Relaxed structures: R3c ZnSnO3(11-20) on R3c LiTaO3(11-20)

1 cell of ZnSnO3(11-20) on 1 of LiTaO3(11-20), with [1-10-1] along [1-10-1]; the film is strained by −1.7% and −2.9% in the plane and +2.1% along its normal. The learned potential PET-MAD placed the film on the substrate, for up to three pairs of terminations. DFT then relaxed up to 6 Å on each side of the interface, with the rest of the substrate held and the rest of the film rigid, and the same atoms of each slab alone.

The interface (16 Li, 90 O, 14 Sn, 16 Ta and 14 Zn atoms), relaxed in r2SCAN+rVV10:
150
Lattice="5.4536 0 0 0.6605 7.4462 0 0 0 53.76" pbc="T T F"
O 1.728 5.272 7.31
O 1.399 1.202 7.802
O 5.033 3.453 8.024
Ta 5.878 5.208 8.481
O 5.327 7.134 8.617
Li 2.701 0.148 8.72
Ta 5.378 1.623 8.688
Li 3.122 3.708 8.76
O 3.399 1.908 9.611
O 1.566 4.666 9.853
O 4.299 4.86 10.167
O 0.656 1.926 10.378
O 2.744 7.153 10.615
Li 5.759 3.82 11.235
Ta 2.565 1.626 11.272
Ta 2.895 5.355 11.278
Li 0.15 0.046 11.455
O 2.548 3.41 11.925
O 1.032 5.703 12.216
O 4.054 0.999 12.273
O 1.311 1.03 12.84
O 3.772 5.703 12.93
O 5.239 3.431 13.195
Li 2.76 0.021 13.849
Ta 5.257 1.629 13.849
Li 3.09 3.744 13.849
Ta 5.587 5.352 13.849
O 5.569 7.154 14.502
O 3.444 1.983 14.758
O 1.66 4.754 14.843
O 4.387 4.754 15.411
O 0.717 1.983 15.497
O 2.842 7.154 15.752
Li 0.033 0.021 16.405
Ta 2.53 1.629 16.405
Li 0.363 3.744 16.405
Ta 2.86 5.352 16.405
O 2.512 3.431 17.059
O 1.047 5.706 17.314
O 4.056 1.031 17.4
O 1.33 1.031 17.967
O 3.774 5.706 18.053
O 5.239 3.431 18.308
Li 2.76 0.021 18.962
Ta 5.257 1.629 18.962
Li 3.09 3.744 18.962
Ta 5.587 5.352 18.962
O 5.569 7.154 19.615
O 3.444 1.983 19.87
O 1.66 4.754 19.956
O 4.387 4.754 20.524
O 0.717 1.983 20.609
O 2.842 7.154 20.865
Li 0.033 0.021 21.518
Ta 2.53 1.629 21.518
Li 0.363 3.744 21.518
Ta 2.86 5.352 21.518
O 2.512 3.431 22.171
O 1.052 5.702 22.438
O 4.051 1.033 22.52
O 1.331 1.031 23.079
O 3.783 5.705 23.159
O 5.25 3.427 23.42
Li 2.777 0.03 24.041
Ta 5.269 1.636 24.078
Li 3.098 3.743 24.07
Ta 5.576 5.356 24.087
O 5.583 7.154 24.726
O 3.456 2 24.983
O 1.672 4.739 25.057
O 4.38 4.758 25.636
O 0.724 1.978 25.73
O 2.88 7.162 25.93
Ta 2.543 1.62 26.618
Li 5.748 3.726 26.649
Ta 2.805 5.389 26.596
Li 0.014 0.02 26.656
O 2.514 3.422 27.314
O 1.087 5.736 27.492
O 4.056 1.004 27.609
O 1.393 0.969 28.196
O 3.727 5.736 28.31
O 5.148 3.447 28.488
Sn 5.253 1.599 29.24
Zn 3.082 3.689 29.237
Sn 5.599 5.292 29.211
Zn 3.367 7.434 29.293
O 5.496 7.156 29.986
O 3.377 1.946 30.12
O 1.72 4.622 30.29
O 4.421 4.652 30.846
O 0.639 1.96 31.074
O 2.764 7.152 31.152
Sn 2.507 1.578 31.928
Zn 5.746 3.702 31.934
Sn 2.844 5.299 31.929
Zn 6.069 7.416 31.882
O 2.45 3.43 32.701
O 0.97 5.681 32.77
O 4.081 0.892 32.99
O 1.355 0.895 33.54
O 3.702 5.681 33.742
O 5.175 3.427 33.822
Sn 5.244 1.576 34.608
Zn 3.032 3.7 34.583
Sn 5.574 5.299 34.594
Zn 3.362 7.422 34.62
O 5.505 7.15 35.381
O 3.371 1.957 35.461
O 1.685 4.619 35.675
O 4.412 4.619 36.217
O 0.645 1.958 36.43
O 2.778 7.15 36.511
Sn 2.517 1.576 37.283
Zn 5.759 3.699 37.308
Sn 2.848 5.299 37.297
Zn 6.089 7.423 37.272
O 2.448 3.427 38.069
O 0.975 5.681 38.149
O 4.082 0.896 38.363
O 1.355 0.896 38.905
O 3.702 5.681 39.119
O 5.175 3.427 39.199
Sn 5.244 1.576 39.985
Zn 3.032 3.7 39.96
Sn 5.574 5.299 39.971
Zn 3.362 7.422 39.997
O 3.371 1.957 40.838
O 5.505 7.15 40.758
O 1.685 4.619 41.052
O 4.413 4.619 41.599
O 0.649 1.956 41.815
O 2.77 7.143 41.905
Zn 0.678 7.401 42.583
Sn 2.508 1.585 42.659
Zn 0.336 3.72 42.673
Sn 2.891 5.29 42.735
O 2.466 3.422 43.472
O 0.989 5.689 43.456
O 4.093 0.849 43.611
O 1.37 0.902 44.389
O 5.247 3.449 44.569
O 3.695 5.68 44.619
Sn 5.106 1.565 45.236
Sn 5.649 5.369 45.293
Zn 2.772 0.064 45.472
Zn 2.706 3.607 45.506
O 5.38 7.188 46.104
O 3.394 1.972 46.152
O 1.574 4.718 46.466

The strained slab of R3c ZnSnO3(11-20) alone (42 O, 14 Sn and 14 Zn atoms), relaxed in r2SCAN+rVV10:
70
Lattice="5.4536 0 0 0.6605 7.4462 0 0 0 32" pbc="T T F"
O 1.165 0.74 6.817
O 3.552 5.274 7.148
O 0.468 3.467 7.203
Zn 2.477 3.655 7.734
Zn 2.78 6.923 7.772
Sn 5.305 1.621 7.938
Sn 5.296 5.179 8.118
O 3.415 2.134 8.565
O 5.404 7.133 8.637
O 1.613 4.792 9.101
O 0.678 1.942 9.76
O 4.417 4.552 9.781
O 2.791 7.151 9.79
Sn 2.572 1.571 10.513
Zn 6.098 7.412 10.552
Zn 0.38 3.645 10.724
Sn 2.824 5.319 10.682
O 2.421 3.403 11.389
O 0.997 5.742 11.546
O 4.11 0.923 11.631
O 1.382 0.924 12.228
O 5.176 3.431 12.54
O 3.703 5.685 12.46
Sn 5.245 1.58 13.326
Zn 3.033 3.703 13.301
Sn 5.575 5.303 13.312
Zn 3.363 7.426 13.338
O 5.507 7.154 14.099
O 3.373 1.961 14.179
O 1.686 4.623 14.393
O 4.413 4.623 14.935
O 0.646 1.962 15.148
O 2.78 7.154 15.229
Sn 2.518 1.58 16.001
Zn 5.76 3.703 16.026
Sn 2.849 5.303 16.015
Zn 6.09 7.427 15.99
O 2.449 3.431 16.787
O 0.976 5.684 16.867
O 4.083 0.9 17.081
O 1.356 0.9 17.623
O 3.703 5.685 17.837
O 5.176 3.431 17.917
Sn 5.245 1.58 18.703
Zn 3.033 3.703 18.678
Sn 5.575 5.303 18.69
Zn 3.363 7.426 18.715
O 5.507 7.154 19.476
O 3.373 1.961 19.556
O 1.686 4.623 19.77
O 4.414 4.623 20.317
O 0.651 1.96 20.533
O 2.771 7.147 20.623
Zn 0.679 7.405 21.301
Sn 2.51 1.589 21.377
Zn 0.337 3.724 21.391
Sn 2.892 5.295 21.453
O 2.467 3.426 22.19
O 0.99 5.693 22.174
O 4.095 0.853 22.329
O 1.371 0.906 23.107
O 5.248 3.453 23.287
O 3.696 5.684 23.337
Sn 5.107 1.569 23.954
Sn 5.65 5.373 24.011
Zn 2.773 0.068 24.19
Zn 2.707 3.611 24.225
O 5.381 7.192 24.822
O 3.395 1.976 24.87
O 1.575 4.722 25.184

The interface (16 Li, 90 O, 14 Sn, 16 Ta and 14 Zn atoms), relaxed in r2SCAN+rVV10:
150
Lattice="5.4536 0 0 0.6605 7.4462 0 0 0 51.84" pbc="T T F"
O 1.459 1.001 6.597
O 3.684 5.318 6.704
O 5.576 3.393 6.83
Li 2.628 3.689 7.303
Li 3.29 7.171 7.287
Ta 5.497 1.573 7.511
Ta 5.247 5.171 7.615
O 5.441 7.133 7.657
O 3.503 2.045 8.365
O 1.659 4.832 8.54
O 0.751 1.888 9.198
O 4.472 4.71 9.245
O 2.903 7.151 9.408
Ta 2.657 1.63 9.989
Ta 2.766 5.359 10.069
Li 0.175 0.107 10.222
Li 0.433 3.647 10.153
O 2.503 3.407 10.705
O 4.098 1.019 11.047
O 1.067 5.752 11.01
O 1.323 1.058 11.629
O 3.78 5.685 11.725
O 5.239 3.431 11.989
Li 2.76 0.021 12.642
Ta 5.257 1.629 12.642
Li 3.09 3.744 12.642
Ta 5.587 5.352 12.642
O 5.569 7.154 13.295
O 3.444 1.983 13.551
O 1.66 4.754 13.636
O 4.387 4.754 14.204
O 0.717 1.983 14.29
O 2.842 7.154 14.545
Li 0.033 0.021 15.198
Ta 2.53 1.629 15.198
Li 0.363 3.744 15.198
Ta 2.86 5.352 15.198
O 2.512 3.431 15.852
O 1.047 5.706 16.107
O 4.056 1.031 16.193
O 1.33 1.031 16.761
O 3.774 5.706 16.846
O 5.239 3.431 17.101
Li 2.76 0.021 17.755
Ta 5.257 1.629 17.755
Li 3.09 3.744 17.755
Ta 5.587 5.352 17.755
O 5.569 7.154 18.408
O 3.444 1.983 18.663
O 1.66 4.754 18.749
O 4.387 4.754 19.317
O 0.717 1.983 19.402
O 2.842 7.154 19.658
Li 0.033 0.021 20.311
Ta 2.53 1.629 20.311
Li 0.363 3.744 20.311
Ta 2.86 5.352 20.311
O 2.512 3.431 20.965
O 1.052 5.702 21.231
O 4.051 1.033 21.313
O 1.331 1.032 21.873
O 3.783 5.705 21.952
O 5.25 3.427 22.213
Li 2.777 0.031 22.834
Ta 5.269 1.636 22.871
Li 3.098 3.743 22.863
Ta 5.576 5.356 22.881
O 5.583 7.154 23.519
O 3.456 2.001 23.776
O 1.672 4.739 23.851
O 4.38 4.759 24.429
O 0.724 1.978 24.523
O 2.88 7.162 24.724
Li 0.014 0.02 25.449
Ta 2.543 1.621 25.411
Li 5.748 3.727 25.442
Ta 2.805 5.389 25.39
O 2.514 3.423 26.107
O 1.087 5.736 26.285
O 4.055 1.004 26.403
O 1.393 0.97 26.989
O 3.727 5.737 27.103
O 5.148 3.447 27.282
Sn 5.252 1.6 28.034
Zn 3.082 3.689 28.03
Sn 5.599 5.293 28.004
Zn 3.367 7.434 28.086
O 5.496 7.157 28.779
O 3.376 1.947 28.912
O 1.719 4.622 29.083
O 4.423 4.652 29.64
O 0.642 1.961 29.866
O 2.764 7.153 29.945
Sn 2.508 1.579 30.721
Zn 5.746 3.702 30.728
Sn 2.845 5.3 30.721
Zn 6.069 7.417 30.675
O 2.45 3.431 31.494
O 0.97 5.681 31.563
O 4.081 0.892 31.784
O 1.356 0.896 32.333
O 3.703 5.681 32.534
O 5.175 3.427 32.615
Sn 5.244 1.576 33.401
Zn 3.032 3.7 33.376
Sn 5.575 5.3 33.387
Zn 3.362 7.423 33.413
O 5.506 7.15 34.174
O 3.372 1.958 34.253
O 1.685 4.619 34.468
O 4.412 4.619 35.01
O 0.645 1.958 35.223
O 2.779 7.15 35.303
Sn 2.518 1.576 36.076
Zn 5.759 3.7 36.101
Sn 2.848 5.299 36.09
Zn 6.089 7.423 36.065
O 2.449 3.427 36.862
O 0.975 5.681 36.942
O 4.082 0.896 37.156
O 1.355 0.896 37.698
O 3.703 5.681 37.911
O 5.175 3.427 37.992
Sn 5.244 1.576 38.778
Zn 3.032 3.7 38.753
Sn 5.575 5.3 38.764
Zn 3.362 7.423 38.79
O 3.372 1.958 39.631
O 5.506 7.15 39.551
O 1.685 4.619 39.845
O 4.413 4.62 40.392
O 0.65 1.956 40.608
O 2.771 7.143 40.698
Zn 0.678 7.401 41.376
Sn 2.509 1.585 41.452
Zn 0.336 3.72 41.466
Sn 2.891 5.291 41.528
O 0.989 5.689 42.248
O 2.467 3.422 42.265
O 4.094 0.849 42.404
O 1.37 0.902 43.182
O 5.247 3.449 43.362
O 3.695 5.68 43.412
Sn 5.106 1.566 44.029
Sn 5.649 5.369 44.086
Zn 2.772 0.064 44.265
Zn 2.706 3.608 44.299
O 3.394 1.972 44.945
O 5.38 7.188 44.897
O 1.574 4.718 45.259
